Relaxed structures: Zn0.375Cd0.625Se/MgS0.5Se0.5 on InP(001)

Each layer is strained to the substrate's lattice, and an alloy is one quasirandom cell.

A superlattice of the two layers (Cd15Mg24S14Se34Zn9), relaxed in r2SCAN:
96
Lattice="8.3226 0 0 0 8.3226 0 0 0 34.9806" pbc="T T T"
Zn 8.299 0.071 0.699
Cd 4.159 4.069 0.745
Cd 8.32 4.136 0.695
Cd 4.17 0.086 0.781
Se 1.939 0.132 2.206
Se 6.373 0.129 2.232
Se 2.063 4.044 2.339
Se 6.255 4.042 2.342
Cd 2.032 6.293 3.719
Cd 6.288 6.282 3.732
Zn 2.028 2.046 3.769
Zn 6.291 2.051 3.777
Se 4.158 1.958 5.079
Se 0.001 2.081 5.226
Se 4.157 6.345 5.262
Se 0.003 6.24 5.391
Zn 4.161 0.035 6.635
Zn 0.001 0.035 6.657
Zn 0.004 4.127 6.668
Cd 4.162 4.1 6.657
Se 2.084 0.018 7.996
Se 6.24 0.018 7.995
Se 1.964 4.16 8.133
Se 6.363 4.159 8.132
Cd 2.032 2.039 9.689
Cd 6.297 2.038 9.691
Cd 2.034 6.3 9.696
Cd 6.295 6.3 9.696
Se 4.164 2.08 11.217
Se 4.164 6.243 11.261
Se 0.005 1.959 11.371
Se 0.004 6.374 11.416
Zn 0.013 0.034 12.893
Cd 4.159 0.025 12.859
Cd 0.003 4.143 12.857
Cd 4.164 4.136 12.855
Se 1.987 0.094 14.374
Se 6.346 0.104 14.352
Se 2.087 4.061 14.474
Se 6.242 4.064 14.472
Zn 6.258 2.047 15.876
Zn 2.074 2.052 15.886
Cd 2.066 6.267 15.92
Cd 6.264 6.286 15.897
Se 4.172 2.03 17.248
Se 8.32 2.055 17.268
Se 4.174 6.264 17.497
Se 8.316 6.255 17.537
Mg 4.222 4.09 18.823
Mg 8.267 4.081 18.841
Mg 0.002 0.071 18.905
Mg 4.163 0.051 18.912
S 2.076 0.04 20.247
S 6.25 0.043 20.239
S 6.244 4.107 20.237
Se 2.083 4.103 20.255
Mg 6.295 6.239 21.51
Mg 6.242 2.072 21.633
Mg 2.027 6.303 21.592
Mg 2.082 2.001 21.716
S 4.188 2.05 22.999
S 8.296 2.05 22.994
Se 4.188 6.262 22.977
S 8.296 6.261 22.952
Mg 8.316 4.164 24.275
Mg 4.231 0.058 24.432
Mg 4.166 4.094 24.355
Mg 8.251 8.31 24.352
Se 2.057 0.018 25.803
S 6.265 0.018 25.81
Se 2.055 4.135 25.799
Se 6.266 4.137 25.809
Mg 6.238 6.304 27.189
Mg 6.305 2.011 27.261
Mg 2.015 2.078 27.333
Mg 2.082 6.237 27.26
Se 4.184 2.07 28.728
S 8.297 2.061 28.709
Se 4.184 6.252 28.723
Se 8.297 6.259 28.704
Mg 8.316 0.062 30.144
Mg 8.242 4.098 30.087
Mg 4.232 4.165 30.211
Mg 4.165 8.319 30.237
S 2.046 0.011 31.513
S 6.274 0.009 31.524
Se 2.025 4.159 31.552
S 6.289 4.156 31.577
Mg 2.051 2.003 32.942
Mg 6.267 2.057 32.894
Mg 1.971 6.329 32.929
Mg 6.346 6.271 32.878
S 4.17 2.066 34.161
Se 4.171 6.251 34.242
S 8.306 1.972 34.278
S 8.305 6.38 34.377
